Relaxed structures from a DFT study of an O vacancy near the interface of amorphous HfO2 on amorphous In3GaZn2O8

They can include metastable forms and reference structures, such as a clean host or a free molecule. Learned potentials proposed many of the starting structures, and made any amorphous part.

A reaction's end (Ga10H2Hf40In30O159Zn20, charge +2), relaxed in r2SCAN:
261
Lattice="11 0 0 0 11 0 0 0 26.6804" pbc="T T T"
In 1.692 9.319 0.2
O 4.365 5.629 0.328
O 5.062 10.959 0.49
O 3.426 8.248 0.658
Ga 0.869 4.156 0.761
In 9.47 2.034 0.909
O 0.438 7.753 0.92
O 10.437 5.395 0.953
Zn 5.073 1.863 1.054
O 6.979 5.387 1.528
O 7.449 9.664 1.468
O 8.837 7.404 1.621
Zn 6.88 7.502 1.596
In 9.6 9.515 1.761
O 0.663 10.216 1.837
O 0.545 2.694 1.919
In 1.792 1.016 2.006
O 1.919 5.123 1.994
In 4.728 9.523 1.975
In 3.639 6.501 2.078
Zn 7.197 0.404 2.32
O 9.205 0.52 2.442
O 3.561 2.196 2.356
O 6.433 2.312 2.433
In 8.862 5.299 2.435
Ga 0.711 6.544 2.368
Zn 5.912 4.145 2.507
O 9.098 3.238 2.778
O 5.291 7.659 2.796
O 3.047 10.479 2.916
O 2.095 7.451 3.201
Zn 3.022 3.812 3.299
O 4.572 5.049 3.48
O 5.723 10.736 3.505
O 10.496 6.053 3.654
In 1.477 9.314 3.722
Zn 4.196 0.905 3.811
O 10.224 9.163 3.856
Zn 7.702 2.465 3.971
In 10.988 3.385 3.984
O 0.689 1.262 4.22
O 7.878 5.672 4.289
In 9.895 0.187 4.507
In 5.719 6.615 4.697
In 9.208 7.452 4.682
O 1.843 3.959 4.777
O 7.238 8.149 4.787
O 7.944 0.713 4.92
In 6.585 9.975 5.311
O 3.465 1.372 5.472
O 9.782 3.679 5.625
O 7.03 3.125 5.681
O 3.78 6.935 5.659
O 1.81 9.338 5.765
Ga 8.068 4.676 5.88
In 1.515 1.164 6.228
In 2.586 5.271 6.227
O 4.7 9.733 6.303
O 6.288 5.544 6.38
O 10.624 0.078 6.499
Ga 3.315 8.49 6.523
O 9.857 7.981 6.564
Ga 4.228 0.438 6.888
Zn 5.475 3.613 6.88
In 7.597 1.444 6.974
Zn 0.284 9.203 6.986
O 7.425 10.367 7.189
O 5.536 1.592 7.403
O 3.799 4.248 7.512
O 8.81 5.325 7.463
O 0.988 5.557 7.466
In 10.571 3.993 7.665
O 2.711 0.318 7.893
O 0.842 2.27 7.92
Ga 9.132 7.067 7.949
O 9.066 2.349 8.069
Zn 6.339 6.082 8.193
O 2.826 8.108 8.261
In 10.298 0.603 8.558
O 6.318 4.095 8.798
O 7.523 7.569 8.754
O 0.483 9.788 8.857
Zn 1.462 6.737 8.972
In 7.01 9.682 9.086
O 10.411 7.042 9.284
Zn 5.395 1.314 9.415
Zn 2.129 1.946 9.353
In 2.625 9.809 9.518
In 4.3 4.468 9.566
O 4.951 10.38 9.594
O 7.269 1.217 9.672
In 8.009 3.381 9.741
O 9.039 10.041 9.721
O 10.048 4.254 9.796
O 5.265 6.437 9.842
O 3.976 2.448 9.896
O 2.639 5.661 10.24
Ga 10.504 8.815 10.255
O 10.42 1.207 10.517
O 1.339 8.044 10.708
O 2.315 0.46 10.751
Ga 9.805 5.922 10.774
In 7.008 7.08 11.008
In 3.754 7.214 11.102
In 8.501 0.576 11.227
O 1.652 2.959 11.207
O 8.007 5.274 11.155
O 6.643 9.109 11.171
O 9.165 7.673 11.335
In 10.602 3.039 11.574
O 3.537 9.164 11.631
Ga 5.14 10.133 11.563
Zn 0.749 0.393 11.827
O 8.494 2.699 11.753
In 3.565 1.914 11.944
O 4.057 4.078 12.093
In 2.036 4.794 12.106
O 10.805 9.705 12.083
O 5.442 0.882 12.241
O 10.877 5.255 12.176
O 5.394 6.778 12.554
In 1.361 8.377 12.793
Zn 8.066 4.227 12.876
O 8.071 10.722 13.032
In 9.133 8.812 13.099
O 10.833 1.512 13.163
Ga 5.003 5.105 13.246
O 2.585 6.602 13.212
O 2.643 1.01 13.625
O 5.21 9.853 13.704
O 6.417 4.09 13.775
O 10.719 7.527 13.881
O 1.234 3.941 13.968
Zn 5.864 8.045 14.015
O 7.724 7.729 14.082
Hf 6.389 0.386 14.214
O 9.207 4.618 14.393
Hf 10.986 5.609 14.35
Zn 3.391 10.367 14.387
Zn 9.792 0.719 14.663
Hf 1.186 2.044 14.684
O 2.24 8.783 14.718
O 4.355 5.288 15.002
O 5.223 1.918 15.074
Hf 3.169 6.976 15.322
O 8.132 0.312 15.418
O 0.521 10.989 15.429
Zn 8.296 6.727 15.553
O 10.407 2.425 15.682
Hf 5.854 3.873 15.731
O 4.906 7.987 15.717
O 1.498 5.925 15.821
O 5.864 10.746 16.207
O 2.466 2.37 16.254
O 7.52 2.743 16.347
O 10.003 5.948 16.261
Hf 9.233 3.88 16.391
O 7.032 5.388 16.367
O 3.16 10.679 16.396
Hf 1.352 9.745 16.688
Hf 4.366 1.22 16.813
O 7.664 7.91 17.078
Hf 7.854 0.865 17.31
O 2.542 7.796 17.302
O 10.827 8.254 17.346
Hf 5.87 8.938 17.263
O 4.732 3.388 17.351
O 0.102 4.073 17.613
Hf 0.609 6.368 17.609
O 9.589 10.643 17.73
Hf 1.946 3.223 17.945
O 8.625 4.59 18.233
O 5.964 1.255 18.29
Hf 7.077 5.969 18.344
O 9.175 1.979 18.42
O 5.305 7.267 18.368
Hf 9.094 8.77 18.351
O 7.294 10.038 18.492
O 1.387 10.538 18.576
O 3.364 1.85 18.691
O 2.197 5.128 18.677
O 4.668 9.751 18.808
O 0.821 2.01 19.117
Hf 3.541 8.033 19.155
Hf 10.438 0.471 19.413
Hf 5.221 2.958 19.391
Hf 10.019 3.623 19.442
O 6.091 4.722 19.449
O 10.664 5.867 19.499
O 8.295 7.151 19.499
O 1.497 7.671 19.712
O 10.167 9.294 20.003
Hf 2.59 0.535 20.08
Hf 6.239 10.997 20.109
O 6.799 2.172 20.483
Hf 1.54 5.722 20.546
O 3.687 6.611 20.596
O 4.543 1.001 20.752
O 8.741 4.462 20.805
O 2.951 9.535 20.809
O 9.857 1.947 20.868
O 0.542 3.975 20.948
O 8.028 10.792 20.982
O 0.738 0.062 21.078
O 4.316 3.668 21.091
Hf 9.288 6.36 21.131
Hf 0.84 8.972 21.173
O 2.322 1.928 21.607
O 5.837 9.667 21.76
Hf 7.437 3.381 21.926
O 0.127 6.973 21.876
Hf 0.415 2.198 22.084
Hf 4.468 5.481 22.109
O 8.054 7.718 22.093
O 6.476 5.154 22.358
O 2.312 5.491 22.417
Hf 4.1 2.163 22.621
Hf 7.75 9.652 22.563
Hf 4.003 9.161 22.687
O 2.001 8.44 22.922
O 10.146 9.287 22.943
O 8.946 5.553 23.104
H 10.054 8.333 23.078
O 3.913 0.091 23.171
O 6.106 2.291 23.171
O 4.904 7.314 23.211
O 8.621 2.849 23.498
O 4.092 4.092 23.562
O 0.494 0.787 23.743
Hf 7.243 6.608 23.749
Hf 1.447 6.662 23.706
O 0.355 3.375 23.773
O 8.428 0.074 24.087
O 7.206 8.615 24.348
O 3.179 1.98 24.562
Hf 9.635 4.306 24.624
Hf 10.231 10.546 24.733
O 3.864 9.189 24.837
O 6.026 0.178 24.888
Hf 7.248 1.885 24.871
O 10.92 6.167 24.937
O 5.786 5.745 25.008
O 2.877 6.24 24.985
H 0.855 9.199 25.247
Hf 4.035 0.179 25.262
Hf 1.151 2.017 25.289
Hf 3.969 4.213 25.536
O 8.362 6.094 25.496
Hf 4.512 7.334 25.612
O 8.166 3.461 25.9
O 5.453 2.883 26.074
O 9.328 9.14 26.116
Hf 7.144 9.891 26.084
O 10.731 0.745 26.226
O 10.682 3.26 26.183
O 2.221 3.58 26.298
Zn 6.87 4.852 26.384
O 2.345 0.444 26.513
Hf 9.852 7.075 26.478
O 7.882 0.874 26.606
O 6.016 8.241 26.647

A reaction's end (Ga10H2Hf40In30O159Zn20, charge +2), relaxed in r2SCAN:
261
Lattice="11 0 0 0 11 0 0 0 26.6804" pbc="T T T"
O 4.413 5.598 0.309
O 4.868 0.044 0.557
O 3.6 8.23 0.649
In 1.917 9.396 0.601
Ga 0.937 4.185 0.745
O 0.569 7.82 0.715
In 9.465 2.091 0.864
O 10.529 5.485 0.966
Zn 4.967 1.929 1.055
O 7.38 9.653 1.403
O 7.03 5.457 1.524
Zn 6.922 7.52 1.509
O 8.919 7.473 1.573
In 9.554 9.581 1.748
O 0.518 2.774 1.938
O 0.593 10.293 1.938
O 1.972 5.159 1.992
In 4.861 9.548 1.997
Zn 7.168 0.497 2.11
In 3.697 6.507 2.052
In 1.703 1.092 2.197
Ga 0.721 6.583 2.255
O 9.165 0.568 2.431
O 3.502 2.22 2.402
O 6.377 2.36 2.419
In 8.906 5.35 2.424
Zn 5.941 4.207 2.465
O 9.076 3.287 2.784
O 5.355 7.66 2.775
O 3.02 10.432 2.838
O 2.09 7.572 3.015
Zn 3.04 3.869 3.328
O 4.604 5.079 3.476
O 5.769 10.798 3.486
O 10.55 6.118 3.62
Zn 4.209 0.902 3.777
In 1.452 9.325 3.807
Zn 7.663 2.472 3.949
O 10.202 9.202 3.872
In 10.973 3.487 3.989
O 0.678 1.315 4.224
O 7.926 5.716 4.294
In 9.878 0.231 4.504
In 5.75 6.651 4.692
In 9.225 7.48 4.692
O 1.847 3.986 4.798
O 7.255 8.191 4.785
O 7.949 0.764 4.946
In 6.614 10.022 5.3
O 3.444 1.334 5.433
O 9.802 3.732 5.646
O 3.775 6.956 5.618
O 7.039 3.162 5.679
O 1.821 9.313 5.81
Ga 8.082 4.706 5.884
In 1.515 1.216 6.247
In 2.598 5.296 6.249
O 4.716 9.745 6.278
O 6.304 5.585 6.378
O 10.648 0.104 6.492
Ga 3.351 8.491 6.543
O 9.87 7.996 6.576
Ga 4.227 0.443 6.871
Zn 5.491 3.643 6.879
In 7.595 1.476 6.992
Zn 0.283 9.225 7.014
O 7.435 10.394 7.191
O 5.525 1.609 7.383
O 3.817 4.271 7.517
O 8.808 5.344 7.484
O 0.997 5.588 7.476
In 10.581 4.024 7.688
O 2.718 0.332 7.887
O 0.852 2.3 7.936
Ga 9.141 7.085 7.963
O 9.083 2.367 8.069
Zn 6.353 6.095 8.204
O 2.867 8.114 8.278
In 10.304 0.619 8.567
O 6.329 4.104 8.791
O 7.531 7.589 8.759
O 0.497 9.807 8.871
Zn 1.479 6.755 8.991
In 7.021 9.696 9.084
O 10.426 7.06 9.291
Zn 5.397 1.319 9.404
Zn 2.128 1.962 9.378
In 2.646 9.822 9.527
In 4.315 4.475 9.581
O 4.96 10.386 9.593
O 7.275 1.231 9.657
In 8.024 3.398 9.74
O 9.05 10.056 9.718
O 10.064 4.262 9.808
O 3.984 2.454 9.896
O 5.278 6.445 9.852
O 2.649 5.667 10.245
Ga 10.514 8.831 10.266
O 10.43 1.212 10.53
O 1.368 8.062 10.708
O 2.326 0.466 10.757
Ga 9.815 5.933 10.776
In 7.019 7.098 11.024
O 8.014 5.286 11.143
In 3.761 7.222 11.116
In 8.499 0.588 11.228
O 1.655 2.96 11.206
O 6.666 9.13 11.17
O 9.178 7.685 11.339
In 10.612 3.034 11.607
Ga 5.164 10.146 11.57
O 8.504 2.707 11.743
O 3.565 9.174 11.659
Zn 0.764 0.396 11.846
In 3.584 1.917 11.953
O 4.066 4.082 12.076
In 2.043 4.79 12.11
O 10.82 9.702 12.089
O 5.455 0.887 12.246
O 10.886 5.263 12.173
O 5.404 6.778 12.557
In 1.367 8.366 12.802
Zn 8.059 4.236 12.855
O 8.087 10.742 13.04
In 9.14 8.821 13.111
O 10.833 1.486 13.19
Ga 5.017 5.1 13.235
O 2.602 6.597 13.198
O 2.633 1.018 13.619
O 6.414 4.054 13.742
O 5.259 9.864 13.723
O 10.723 7.525 13.883
O 1.213 3.915 13.957
O 7.731 7.691 14.042
Zn 5.874 8.04 14.027
Hf 6.431 0.38 14.259
Hf 10.974 5.596 14.337
Zn 3.421 10.371 14.344
O 9.193 4.611 14.373
Zn 9.824 0.669 14.712
Hf 1.187 2.024 14.719
O 2.262 8.764 14.721
O 4.356 5.251 14.988
O 5.189 1.893 15.063
Hf 3.18 6.933 15.325
O 8.194 0.16 15.468
Zn 8.265 6.71 15.546
O 0.565 10.992 15.5
O 10.372 2.405 15.686
Hf 5.851 3.832 15.706
O 4.903 7.976 15.707
O 1.475 5.896 15.78
O 5.912 10.777 16.246
O 2.413 2.36 16.331
O 7.526 2.657 16.285
O 7.014 5.357 16.345
O 9.983 5.923 16.258
O 3.237 10.664 16.314
Hf 9.186 3.869 16.359
Hf 1.459 9.665 16.666
Hf 4.369 1.221 16.835
O 7.651 7.907 17.045
Hf 7.839 0.796 17.333
O 2.532 7.711 17.27
O 10.846 8.241 17.329
Hf 5.867 8.924 17.282
O 4.821 3.348 17.355
O 10.98 3.977 17.648
Hf 0.591 6.328 17.576
O 9.613 10.644 17.955
Hf 1.778 3.075 18.054
O 8.512 4.529 18.208
O 5.965 1.235 18.319
Hf 6.975 5.959 18.344
Hf 9.113 8.704 18.332
O 5.253 7.301 18.353
O 7.296 9.996 18.496
O 8.987 1.926 18.625
O 2.121 5.035 18.621
O 1.937 10.137 18.571
O 3.341 1.845 18.721
O 4.738 9.78 18.882
O 0.723 1.745 19.181
Hf 3.424 8.169 19.156
Hf 5.209 2.944 19.398
Hf 9.885 3.618 19.439
O 10.629 5.881 19.444
O 8.246 7.097 19.43
O 5.971 4.777 19.521
Hf 9.966 0.407 19.828
O 1.452 7.676 19.756
Hf 2.509 0.457 20.047
O 10.045 9.064 20.122
Hf 6.199 10.969 20.115
O 6.754 2.164 20.539
Hf 1.564 5.731 20.48
O 3.665 6.641 20.522
O 4.507 0.942 20.746
O 0.551 3.951 20.813
O 8.666 4.524 20.776
O 2.935 9.495 20.946
O 8.174 10.842 20.88
O 4.211 3.598 21.045
O 0.627 10.959 21.016
O 9.698 2.093 21.102
Hf 9.302 6.384 21.088
Hf 0.737 8.912 21.31
O 2.289 1.838 21.665
O 5.953 9.69 21.767
O 0.17 6.846 21.883
Hf 7.537 3.296 21.973
Hf 4.514 5.415 21.956
O 7.965 7.626 21.986
Hf 0.442 2.343 22.099
O 2.376 5.412 22.322
O 6.492 5.042 22.361
Hf 7.997 9.557 22.488
Hf 4.112 2.109 22.598
Hf 4.105 9.134 22.66
O 10.122 9.396 22.894
O 8.961 5.519 23.09
O 1.968 8.371 23.051
O 3.961 0.052 23.181
O 6.13 2.242 23.195
O 4.978 7.256 23.156
O 4.137 4.061 23.498
Hf 1.455 6.505 23.649
O 0.496 0.877 23.701
O 8.607 2.851 23.656
Hf 7.246 6.555 23.681
O 0.401 3.488 23.762
O 8.367 0.069 24.111
O 7.35 8.599 24.235
H 1.296 9.108 24.436
O 3.217 1.956 24.584
Hf 10.201 10.583 24.567
Hf 9.634 4.341 24.68
O 3.907 9.128 24.803
O 2.928 6.145 24.936
O 10.958 6.139 24.948
O 6.017 0.15 24.977
Hf 7.185 1.912 24.963
O 5.827 5.693 24.984
H 0.959 9.282 25.135
Hf 4.019 0.126 25.262
Hf 1.156 1.995 25.303
Hf 3.988 4.194 25.462
O 8.408 6.073 25.493
Hf 4.546 7.282 25.569
Hf 7.245 9.843 25.953
O 5.496 2.894 26.072
O 8.216 3.442 26.06
O 9.414 9.185 26.065
O 10.677 0.794 26.162
O 10.747 3.319 26.18
O 2.282 3.531 26.324
O 2.247 0.315 26.408
Zn 6.893 4.863 26.391
Hf 9.895 7.134 26.41
O 6.141 8.182 26.48
O 7.838 0.855 26.668

A reaction's end (Ga10H2Hf40In30O159Zn20, charge +2), relaxed in HSE06:
261
Lattice="11 0 0 0 11 0 0 0 26.6804" pbc="T T T"
In 1.667 9.337 0.223
O 4.307 5.739 0.324
O 5.091 10.994 0.51
O 3.405 8.306 0.672
Ga 0.809 4.141 0.771
O 10.418 5.401 0.947
O 0.389 7.785 0.936
In 9.545 1.936 0.957
Zn 5.067 1.885 1.106
O 6.993 5.34 1.487
Zn 6.842 7.428 1.549
O 7.479 9.713 1.459
O 8.798 7.403 1.601
In 9.599 9.483 1.78
O 0.561 2.653 1.918
O 0.658 10.23 1.863
In 1.832 1.001 1.988
O 1.885 5.128 1.981
In 4.739 9.533 1.968
In 3.612 6.532 2.092
Zn 7.196 0.39 2.408
O 3.55 2.186 2.416
In 8.855 5.285 2.432
Ga 0.684 6.548 2.355
O 9.213 0.491 2.479
O 6.443 2.297 2.494
Zn 5.917 4.14 2.506
O 9.136 3.231 2.78
O 5.287 7.662 2.789
O 3.047 10.463 2.919
O 2.067 7.453 3.187
Zn 3.003 3.841 3.281
O 4.568 5.065 3.451
O 5.707 10.701 3.544
O 10.456 6.09 3.631
In 1.475 9.31 3.72
Zn 4.175 0.879 3.851
O 10.214 9.153 3.866
Zn 7.741 2.467 3.994
In 10.995 3.344 4.009
O 0.66 1.262 4.275
O 7.863 5.654 4.277
In 9.894 0.158 4.536
In 5.701 6.606 4.696
In 9.187 7.446 4.683
O 1.827 4 4.759
O 7.221 8.128 4.819
O 7.947 0.686 4.931
In 6.572 9.948 5.34
O 3.436 1.325 5.514
O 9.783 3.688 5.625
O 7.045 3.112 5.7
O 3.761 6.92 5.663
O 1.799 9.324 5.757
Ga 8.063 4.674 5.878
In 2.572 5.256 6.24
In 1.502 1.104 6.263
O 4.69 9.714 6.325
O 6.286 5.538 6.367
O 10.613 0.042 6.522
Ga 3.3 8.478 6.525
O 9.853 7.94 6.561
Ga 4.223 0.411 6.926
Zn 5.484 3.603 6.896
In 7.589 1.431 6.975
Zn 0.273 9.174 6.994
O 7.404 10.366 7.204
O 5.534 1.578 7.402
O 3.812 4.268 7.511
O 8.803 5.304 7.463
O 0.991 5.511 7.49
In 10.561 3.964 7.664
O 2.705 0.281 7.924
O 0.834 2.241 7.921
Ga 9.136 7.036 7.953
O 9.065 2.315 8.06
Zn 6.344 6.061 8.189
O 2.792 8.107 8.255
In 10.284 0.583 8.57
O 7.526 7.551 8.748
O 6.321 4.088 8.81
O 0.456 9.77 8.869
Zn 1.462 6.715 8.988
In 7.017 9.65 9.09
O 10.403 7.022 9.292
Zn 5.408 1.317 9.421
Zn 2.128 1.92 9.361
In 2.594 9.776 9.539
In 4.296 4.461 9.558
O 5 10.383 9.58
O 7.28 1.266 9.704
In 8.013 3.37 9.742
O 9.02 10.041 9.736
O 10.034 4.234 9.79
O 5.263 6.414 9.848
O 3.977 2.451 9.899
O 2.654 5.658 10.262
Ga 10.491 8.8 10.266
O 10.414 1.19 10.522
O 1.316 8.043 10.72
O 2.317 0.439 10.758
Ga 9.802 5.904 10.778
In 7.004 7.053 10.993
In 3.778 7.182 11.137
In 8.498 0.585 11.232
O 1.649 2.95 11.205
O 8.011 5.268 11.16
O 6.633 9.066 11.162
O 9.161 7.66 11.332
Ga 5.15 10.119 11.537
In 10.609 3.024 11.56
O 3.558 9.139 11.568
Zn 0.742 0.378 11.831
O 8.518 2.701 11.758
In 3.566 1.902 11.934
O 4.046 4.058 12.115
In 2.039 4.776 12.107
O 10.798 9.688 12.101
O 5.43 0.863 12.231
O 10.883 5.233 12.168
O 5.41 6.75 12.561
In 1.333 8.337 12.796
Zn 8.063 4.211 12.885
O 8.055 10.706 13.012
In 9.12 8.801 13.081
O 10.851 1.516 13.165
O 2.605 6.6 13.194
Ga 4.994 5.087 13.258
O 2.659 1.012 13.615
O 5.205 9.845 13.693
O 6.413 4.085 13.785
O 10.706 7.5 13.866
O 1.254 3.947 13.967
Zn 5.872 8.042 14.009
O 7.736 7.768 14.12
Hf 6.389 0.376 14.2
Hf 10.986 5.59 14.347
O 9.208 4.612 14.401
Zn 3.391 10.359 14.38
Zn 9.815 0.739 14.686
Hf 1.209 2.045 14.672
O 2.233 8.774 14.701
O 4.358 5.291 15.008
O 5.244 1.913 15.082
Hf 3.176 6.98 15.321
O 8.13 0.354 15.397
O 0.543 10.996 15.433
Zn 8.301 6.727 15.565
O 10.444 2.444 15.672
Hf 5.863 3.876 15.741
O 4.909 7.986 15.717
O 1.502 5.937 15.812
O 2.489 2.361 16.243
O 5.879 10.742 16.203
O 10.015 5.941 16.253
O 7.525 2.758 16.357
Hf 9.25 3.873 16.401
O 7.028 5.395 16.379
O 3.177 10.671 16.39
Hf 1.37 9.746 16.683
Hf 4.376 1.221 16.809
O 7.67 7.907 17.1
Hf 7.857 0.874 17.297
O 2.55 7.802 17.302
Hf 5.876 8.937 17.265
O 4.729 3.388 17.35
O 10.833 8.258 17.351
O 0.129 4.088 17.607
Hf 0.611 6.366 17.6
O 9.582 10.649 17.708
Hf 1.98 3.243 17.922
O 8.651 4.611 18.226
O 5.971 1.259 18.289
O 9.225 2.004 18.349
Hf 7.092 5.975 18.349
O 5.315 7.269 18.374
Hf 9.099 8.786 18.356
O 7.299 10.048 18.485
O 1.391 10.566 18.561
O 3.382 1.863 18.687
O 2.201 5.142 18.676
O 4.684 9.74 18.813
O 0.873 2.041 19.103
Hf 3.551 8.026 19.162
Hf 10.49 0.492 19.352
Hf 5.225 2.959 19.397
Hf 10.046 3.632 19.429
O 6.114 4.711 19.437
O 10.68 5.874 19.5
O 8.31 7.165 19.51
O 1.511 7.684 19.723
O 10.18 9.337 19.988
Hf 2.597 0.572 20.09
Hf 6.225 10.993 20.102
O 6.801 2.185 20.481
Hf 1.543 5.733 20.547
O 3.681 6.596 20.592
O 4.543 1.024 20.755
O 9.897 1.936 20.789
O 8.75 4.468 20.778
O 2.951 9.562 20.805
O 0.534 3.985 20.964
O 7.989 10.788 20.989
O 0.752 0.087 21.059
O 4.35 3.683 21.116
Hf 9.293 6.357 21.126
Hf 0.845 8.997 21.163
O 2.323 1.946 21.635
O 5.822 9.661 21.753
Hf 7.423 3.428 21.896
O 0.125 6.987 21.868
Hf 0.395 2.197 22.078
Hf 4.452 5.506 22.144
O 8.074 7.714 22.113
O 6.462 5.198 22.365
O 2.298 5.517 22.426
Hf 7.734 9.635 22.549
Hf 4.106 2.193 22.643
Hf 3.995 9.198 22.694
O 1.991 8.476 22.914
O 10.174 9.28 22.933
H 10.063 8.329 23.041
O 8.92 5.529 23.082
O 3.953 0.132 23.191
O 6.136 2.335 23.183
O 4.866 7.351 23.196
O 8.736 2.79 23.328
O 4.083 4.106 23.587
O 0.493 0.786 23.737
Hf 1.427 6.7 23.698
O 0.373 3.364 23.791
Hf 7.231 6.622 23.77
O 8.474 0.055 24.03
O 7.179 8.641 24.352
O 3.179 1.991 24.594
Hf 9.632 4.307 24.564
Hf 7.413 1.806 24.712
Hf 10.267 10.514 24.725
O 3.86 9.234 24.836
O 6.057 0.231 24.909
O 10.905 6.171 24.921
O 5.754 5.818 25.017
O 2.854 6.3 24.979
Hf 4.057 0.207 25.283
Hf 1.139 2.023 25.282
H 0.871 9.178 25.25
O 8.348 6.123 25.477
O 8.058 3.507 25.624
Hf 3.884 4.296 25.563
Hf 4.495 7.388 25.625
O 9.329 9.14 26.099
Hf 7.158 9.922 26.106
O 10.791 0.697 26.219
O 10.591 3.218 26.199
O 5.321 3.096 26.291
O 2.136 3.619 26.275
Zn 6.759 4.745 26.354
O 2.37 0.438 26.539
O 7.986 0.913 26.534
Hf 9.821 7.068 26.468
O 5.994 8.302 26.673
